Relaxed surfaces of VCuZn2Ni12 (I4/mmm)

Miller indices refer to the conventional cell with roughly a = 7.0 Å, c = 7.0 Å. A slab's termination, or an adsorbate's site, needn't be the most stable one. Unless it was free, the lattice is the bulk crystal's, which may come from another functional.

A (111) slab (4 Cu, 48 Ni, 4 V and 8 Zn atoms, net moment 14.6 μB), relaxed in RPBE:
64
Lattice="10.1642 0 0 5.0821 8.81 0 0 0 20.8236" pbc="T T F"
Zn 7.621 7.349 7.148
Zn 12.708 7.349 7.148
Ni 1.263 0.748 7.339
Ni 8.901 0.748 7.339
Ni 3.825 0.764 7.347
Ni 6.339 0.764 7.347
Ni 2.561 2.949 7.339
Ni 7.603 2.949 7.339
Cu 10.164 2.94 7.251
Ni 3.829 5.122 7.364
Ni 6.335 5.122 7.364
Ni 8.897 5.14 7.355
Ni 11.432 5.14 7.355
Ni 5.082 7.343 7.358
Ni 10.164 7.35 7.354
V 5.082 2.937 7.45
Zn 2.532 1.471 9.394
Ni 5.082 1.479 9.37
Zn 7.633 1.471 9.394
Ni 10.164 1.477 9.381
Ni 3.824 3.675 9.362
Ni 6.34 3.675 9.362
Ni 8.923 3.691 9.364
Ni 11.406 3.691 9.364
Cu 5.082 5.886 9.397
Ni 7.637 5.904 9.373
V 10.164 5.877 9.373
Ni 12.691 5.904 9.373
Ni 6.349 8.074 9.382
Ni 8.894 8.051 9.371
Ni 11.435 8.051 9.371
Ni 13.979 8.074 9.382
Cu 5.082 0 11.426
Zn 7.633 4.415 11.43
Ni 10.164 4.409 11.442
Zn 12.696 4.415 11.43
Ni 8.897 6.623 11.442
Ni 11.431 6.623 11.442
V 10.164 0.009 11.451
Ni 3.824 2.211 11.461
Ni 6.34 2.211 11.461
Ni 8.923 2.195 11.459
Ni 11.406 2.195 11.459
Ni 5.082 4.407 11.453
Ni 6.353 6.645 11.452
Ni 13.976 6.645 11.452
Ni 7.609 8.792 11.451
Ni 12.719 8.792 11.451
V 5.082 2.949 13.373
Ni 1.268 0.746 13.469
Ni 8.897 0.746 13.469
Ni 3.829 0.764 13.459
Ni 6.335 0.764 13.459
Ni 2.561 2.937 13.484
Ni 7.603 2.937 13.484
Ni 3.825 5.122 13.476
Ni 6.339 5.122 13.476
Ni 8.901 5.138 13.485
Ni 11.427 5.138 13.485
Ni 5.082 7.346 13.47
Ni 10.164 7.353 13.466
Cu 10.164 2.946 13.572
Zn 7.626 7.347 13.675
Zn 12.703 7.347 13.675

A (111) slab with N added as an adsorbate (4 Cu, 1 N, 48 Ni, 4 V and 8 Zn atoms, net moment 15.1 μB), relaxed in RPBE with the first 32 atoms held:
65
Lattice="10.1642 0 0 5.0821 8.81 0 0 0 20.8236" pbc="T T F"
Zn 7.621 7.349 5.898
Zn 12.708 7.349 5.898
Cu 10.164 2.94 6.001
Ni 1.263 0.748 6.089
Ni 8.901 0.748 6.089
Ni 3.825 0.764 6.097
Ni 6.339 0.764 6.097
Ni 2.561 2.949 6.089
Ni 7.603 2.949 6.089
Ni 3.829 5.122 6.114
Ni 6.335 5.122 6.114
Ni 8.897 5.14 6.105
Ni 11.432 5.14 6.105
Ni 5.082 7.343 6.108
Ni 10.164 7.35 6.104
V 5.082 2.937 6.2
Zn 2.532 1.471 8.144
Ni 5.082 1.479 8.12
Zn 7.633 1.471 8.144
Ni 10.164 1.477 8.131
Ni 3.824 3.675 8.112
Ni 6.34 3.675 8.112
Ni 8.923 3.691 8.114
Ni 11.406 3.691 8.114
Cu 5.082 5.886 8.147
Ni 7.637 5.904 8.123
V 10.164 5.877 8.123
Ni 12.691 5.904 8.123
Ni 6.349 8.074 8.132
Ni 8.894 8.051 8.121
Ni 11.435 8.051 8.121
Ni 13.979 8.074 8.132
Cu 5.072 0.005 10.182
V 10.164 0.011 10.191
Ni 3.833 2.213 10.204
Ni 6.342 2.199 10.201
Ni 8.928 2.194 10.202
Ni 11.414 2.203 10.213
Ni 5.071 4.415 10.199
Zn 7.626 4.413 10.184
Ni 10.164 4.41 10.192
Zn 12.696 4.403 10.19
Ni 8.896 6.624 10.19
Ni 11.433 6.624 10.189
Ni 13.972 6.646 10.196
Ni 6.354 6.653 10.196
Ni 7.619 8.799 10.207
Ni 12.719 8.789 10.194
Ni 1.203 0.713 12.195
Ni 6.377 0.737 12.182
Ni 8.883 0.745 12.211
Ni 7.643 2.942 12.238
V 5.179 3.003 12.22
Ni 8.901 5.145 12.238
Ni 11.415 5.145 12.228
Ni 3.82 5.171 12.204
Ni 6.364 5.162 12.231
Ni 5.074 7.34 12.213
Ni 10.167 7.343 12.207
Ni 3.814 0.708 12.288
Ni 2.483 2.946 12.314
Cu 10.154 2.949 12.322
Zn 12.698 7.346 12.434
Zn 7.624 7.351 12.423
N 3.897 2.269 13.219

A (111) slab with N added as an adsorbate (4 Cu, 1 N, 48 Ni, 4 V and 8 Zn atoms, net moment 16 μB), relaxed in RPBE with the first 32 atoms held:
65
Lattice="10.1642 0 0 5.0821 8.81 0 0 0 20.8236" pbc="T T F"
Zn 7.621 7.349 5.898
Zn 12.708 7.349 5.898
Cu 10.164 2.94 6.001
Ni 1.263 0.748 6.089
Ni 8.901 0.748 6.089
Ni 3.825 0.764 6.097
Ni 6.339 0.764 6.097
Ni 2.561 2.949 6.089
Ni 7.603 2.949 6.089
Ni 3.829 5.122 6.114
Ni 6.335 5.122 6.114
Ni 8.897 5.14 6.105
Ni 11.432 5.14 6.105
Ni 5.082 7.343 6.108
Ni 10.164 7.35 6.104
V 5.082 2.937 6.2
Zn 2.532 1.471 8.144
Ni 5.082 1.479 8.12
Zn 7.633 1.471 8.144
Ni 10.164 1.477 8.131
Ni 3.824 3.675 8.112
Ni 6.34 3.675 8.112
Ni 8.923 3.691 8.114
Ni 11.406 3.691 8.114
Cu 5.082 5.886 8.147
Ni 7.637 5.904 8.123
V 10.164 5.877 8.123
Ni 12.691 5.904 8.123
Ni 6.349 8.074 8.132
Ni 8.894 8.051 8.121
Ni 11.435 8.051 8.121
Ni 13.979 8.074 8.132
Cu 5.085 0.003 10.167
V 10.165 0.009 10.199
Ni 3.83 2.211 10.217
Ni 6.357 2.199 10.177
Ni 8.928 2.194 10.202
Ni 11.417 2.201 10.217
Ni 5.084 4.403 10.209
Zn 7.633 4.411 10.17
Ni 10.167 4.407 10.188
Zn 12.706 4.41 10.225
Ni 6.355 6.644 10.196
Ni 8.898 6.623 10.191
Ni 11.435 6.622 10.189
Ni 13.977 6.633 10.212
Ni 7.612 8.793 10.197
Ni 12.724 8.789 10.196
Ni 1.253 0.746 12.209
Ni 3.814 0.737 12.19
Ni 6.339 0.754 12.196
Ni 8.889 0.753 12.216
Ni 7.613 2.939 12.22
Ni 6.361 5.148 12.202
Ni 8.878 5.146 12.226
Ni 11.347 5.185 12.231
Ni 5.079 7.359 12.209
Ni 10.147 7.367 12.209
V 5.095 2.946 12.255
Cu 10.141 2.952 12.314
Ni 3.804 5.197 12.34
Ni 2.473 2.924 12.353
Zn 7.613 7.356 12.434
Zn 12.692 7.366 12.414
N 3.858 3.637 13.312
